Relaxed structures: InAs/In0.625Al0.1875Ga0.1875As0.5Sb0.5 on InAs(001)

Each layer is strained to the substrate's lattice, and an alloy is one quasirandom cell.

Bulk In0.625Al0.1875Ga0.1875As0.5Sb0.5, strained in its (001) plane (3 Al, 8 As, 3 Ga, 10 In and 8 Sb atoms), relaxed in r2SCAN+rVV10:
32
Lattice="8.6069 0 0 0 8.6069 0 0 0 12.4085" pbc="T T T"
Al 4.248 4.29 0.681
Ga 4.324 0.027 0.782
In 0.083 4.368 0.779
In 8.577 8.57 0.877
As 2.31 4.327 2.178
As 2.29 8.594 2.183
As 6.307 0.058 2.285
Sb 6.342 4.24 2.306
In 2.236 2.157 3.663
Ga 6.36 2.031 3.766
In 2.322 6.461 3.758
In 6.296 6.563 3.874
Sb 8.543 2.092 5.219
Sb 0.029 6.487 5.351
Sb 4.352 2.121 5.47
As 4.277 6.495 5.554
Al 4.324 4.408 6.873
In 8.544 4.245 6.97
Al 4.223 8.512 6.988
In 0.083 0.035 7.095
Sb 2.256 4.326 8.493
As 2.299 8.567 8.507
Sb 6.329 0.047 8.608
Sb 6.304 4.25 8.621
In 2.324 2.05 10.08
Ga 6.261 2.139 10.197
In 2.229 6.544 10.202
In 6.414 6.46 10.309
Sb 8.54 2.13 11.536
As 0.039 6.502 11.683
As 4.35 2.128 11.774
As 4.296 6.487 11.874

A superlattice of the two layers (4 Al, 36 As, 5 Ga, 39 In and 12 Sb atoms), relaxed in r2SCAN:
96
Lattice="8.6069 0 0 0 8.6069 0 0 0 36.8735" pbc="T T T"
In 4.325 4.358 0.742
In 0.02 0.017 0.795
In 8.594 4.277 0.753
In 4.298 8.554 0.775
As 2.164 0.006 2.315
As 2.159 4.294 2.261
As 6.456 4.317 2.295
As 6.457 8.593 2.295
In 2.169 2.165 3.822
In 6.446 2.151 3.806
In 2.146 6.44 3.808
In 6.467 6.456 3.833
As 0 2.155 5.323
As 0.01 6.453 5.348
As 4.3 6.452 5.336
As 4.311 2.156 5.35
In 0.005 0.007 6.856
In 0.002 4.297 6.861
In 4.305 4.308 6.869
In 4.303 8.604 6.865
As 2.149 0.003 8.386
As 6.461 0.002 8.383
As 2.149 4.304 8.387
As 6.461 4.304 8.384
In 2.146 2.154 9.911
In 6.461 2.155 9.908
In 2.145 6.457 9.909
In 6.462 6.455 9.905
As 4.304 2.159 11.418
As 8.606 2.158 11.445
As 4.305 6.454 11.417
As 8.604 6.454 11.441
In 4.311 0.004 12.927
In 4.297 4.306 12.944
In 8.598 0 12.963
In 0.002 4.309 12.978
As 2.167 8.603 14.448
As 6.437 0.008 14.477
As 2.167 4.313 14.493
As 6.436 4.303 14.48
In 2.175 2.13 15.978
In 6.419 2.155 16.009
In 2.191 6.482 16.005
In 6.411 6.46 15.992
As 0.008 2.146 17.465
As 8.597 6.478 17.452
As 4.28 2.142 17.579
As 4.309 6.476 17.603
Ga 4.299 0.018 18.942
In 0.052 4.321 18.944
Al 4.236 4.299 18.861
In 8.581 0.002 18.993
As 2.287 4.339 20.338
As 2.271 8.582 20.344
As 6.308 0.068 20.417
Sb 6.324 4.227 20.48
In 2.238 2.158 21.808
Ga 6.351 2.018 21.928
In 2.295 6.459 21.925
In 6.305 6.572 22.013
Sb 8.542 2.085 23.368
Sb 0.014 6.486 23.525
Sb 4.344 2.118 23.626
As 4.279 6.497 23.69
Al 4.321 4.413 25.017
In 8.532 4.233 25.124
Al 4.222 8.507 25.134
In 0.085 0.04 25.255
Sb 2.255 4.324 26.635
As 2.306 8.564 26.657
Sb 6.323 0.045 26.756
Sb 6.292 4.246 26.773
In 2.335 2.048 28.226
Ga 6.257 2.133 28.346
In 2.237 6.54 28.348
In 6.412 6.459 28.459
Sb 8.543 2.126 29.669
As 0.045 6.506 29.817
As 4.353 2.123 29.931
As 4.297 6.485 30.034
Al 4.246 4.285 31.248
In 0.097 4.368 31.307
Ga 4.332 0.026 31.361
In 8.579 8.57 31.42
As 2.3 4.318 32.737
As 2.279 8.597 32.746
Sb 6.365 4.245 32.835
As 6.333 0.048 32.862
In 2.2 2.153 34.237
Ga 6.417 2.054 34.303
In 2.314 6.459 34.309
In 6.321 6.535 34.446
Sb 4.383 2.135 35.941
Sb 8.538 2.125 35.851
Sb 0.049 6.47 35.94
As 4.275 6.471 36.062
